Relaxed surfaces of CaZnBi2 (P4/nmm)

Miller indices refer to the conventional cell with roughly a = 4.5 Å, c = 10.9 Å. A slab's termination, or an adsorbate's site, needn't be the most stable one. Unless it was free, the lattice is the bulk crystal's, which may come from another functional.

A (102) slab (16 Bi, 8 Ca and 8 Zn atoms), relaxed in r2SCAN:
32
Lattice="4.4914 0 0 0 14.2054 0 0 0 27.1979" pbc="T T F"
Bi 3.369 7.539 7.232
Zn 3.369 0.442 7.924
Bi 3.369 11.943 7.873
Ca 3.369 4.251 7.98
Bi 1.123 1.885 8.486
Bi 1.123 6.524 9.064
Ca 1.123 9.743 9.115
Zn 1.123 13.153 9.161
Zn 3.369 12.074 10.76
Bi 3.369 5.005 11.134
Ca 3.369 1.571 11.161
Bi 3.369 9.3 11.58
Bi 1.123 13.396 12.018
Bi 1.123 3.693 12.71
Ca 1.123 7.071 12.708
Zn 1.123 10.654 12.727
Bi 3.369 1.997 14.488
Zn 3.369 9.241 14.471
Ca 3.369 12.824 14.49
Bi 3.369 6.499 15.18
Bi 1.123 10.595 15.618
Ca 1.123 4.119 16.037
Bi 1.123 0.685 16.063
Zn 1.123 7.822 16.438
Zn 3.369 6.743 18.037
Ca 3.369 10.152 18.083
Bi 3.369 13.371 18.134
Bi 3.369 3.804 18.712
Ca 1.123 1.439 19.218
Zn 1.123 5.248 19.274
Bi 1.123 7.953 19.325
Bi 1.123 12.356 19.965

A (101) slab (12 Bi, 6 Ca and 6 Zn atoms), relaxed in r2SCAN:
24
Lattice="4.4914 0 0 0 11.8859 0 0 0 26.7643" pbc="T T F"
Bi 3.369 2.585 7.529
Bi 3.369 9.498 7.94
Zn 1.123 3.532 8.689
Ca 1.123 0.231 9.067
Ca 3.369 6.415 9.387
Bi 1.123 8.971 9.965
Zn 3.369 2.988 10.341
Bi 1.123 4.756 11.151
Bi 3.369 0.495 11.666
Zn 1.123 2.146 12.33
Bi 3.369 7.984 12.396
Ca 1.123 10.444 13.214
Ca 3.369 4.843 13.551
Zn 3.369 1.255 14.434
Bi 1.123 7.302 14.368
Bi 1.123 2.905 15.099
Bi 3.369 10.53 15.613
Zn 1.123 0.412 16.423
Bi 3.369 6.315 16.799
Ca 1.123 8.871 17.377
Ca 3.369 3.169 17.697
Zn 3.369 11.754 18.076
Bi 1.123 5.789 18.824
Bi 1.123 0.815 19.235

A (100) slab (12 Bi, 6 Ca and 6 Zn atoms), relaxed in r2SCAN:
24
Lattice="4.4914 0 0 0 11.0047 0 0 0 26.2484" pbc="T T F"
Bi 3.369 6.699 7.189
Bi 1.123 0.203 7.296
Ca 3.369 2.933 7.834
Zn 1.123 5.517 8.086
Bi 3.369 0.118 9.405
Ca 1.123 8.531 9.404
Zn 3.369 5.592 9.841
Bi 1.123 3.638 10.061
Bi 3.369 7.374 11.942
Ca 3.369 2.562 12.094
Zn 1.123 5.601 12.148
Bi 1.123 10.959 12.073
Zn 3.369 5.404 14.1
Bi 3.369 0.046 14.175
Ca 1.123 8.443 14.155
Bi 1.123 3.631 14.306
Bi 3.369 7.367 16.187
Zn 1.123 5.413 16.408
Ca 3.369 2.474 16.844
Bi 1.123 10.887 16.844
Zn 3.369 5.488 18.162
Ca 1.123 8.072 18.414
Bi 3.369 10.801 18.953
Bi 1.123 4.306 19.06

A (201) slab (20 Bi, 10 Ca and 10 Zn atoms), relaxed in r2SCAN:
40
Lattice="4.4914 0 0 0 22.463 0 0 0 26.0217" pbc="T T F"
Bi 3.369 0.178 7.462
Bi 3.369 14.674 7.888
Ca 1.123 2.731 8.655
Zn 1.123 15.966 8.686
Bi 1.123 6.409 8.758
Ca 3.369 19.681 9.244
Zn 3.369 5.077 9.377
Bi 1.123 22.134 9.502
Bi 3.369 10.156 9.59
Ca 1.123 12.893 9.903
Zn 3.369 15.894 10.407
Bi 1.123 17.816 10.759
Bi 3.369 2.908 11.054
Zn 1.123 4.851 11.181
Ca 3.369 7.504 11.506
Bi 1.123 10.145 11.684
Bi 3.369 21.458 12.037
Bi 3.369 13.718 12.309
Zn 1.123 15.46 12.477
Ca 1.123 1.443 12.852
Ca 3.369 18.326 13.17
Zn 3.369 4.309 13.545
Bi 1.123 6.05 13.713
Bi 1.123 20.774 13.984
Bi 3.369 9.624 14.338
Ca 1.123 12.265 14.516
Zn 3.369 14.918 14.841
Bi 1.123 16.86 14.968
Bi 3.369 1.953 15.263
Zn 1.123 3.875 15.615
Ca 3.369 6.876 16.119
Bi 1.123 9.613 16.431
Bi 3.369 20.098 16.52
Zn 1.123 14.692 16.645
Ca 1.123 0.088 16.777
Zn 3.369 3.803 17.335
Bi 3.369 13.36 17.264
Ca 3.369 17.038 17.367
Bi 1.123 5.094 18.133
Bi 1.123 19.591 18.559
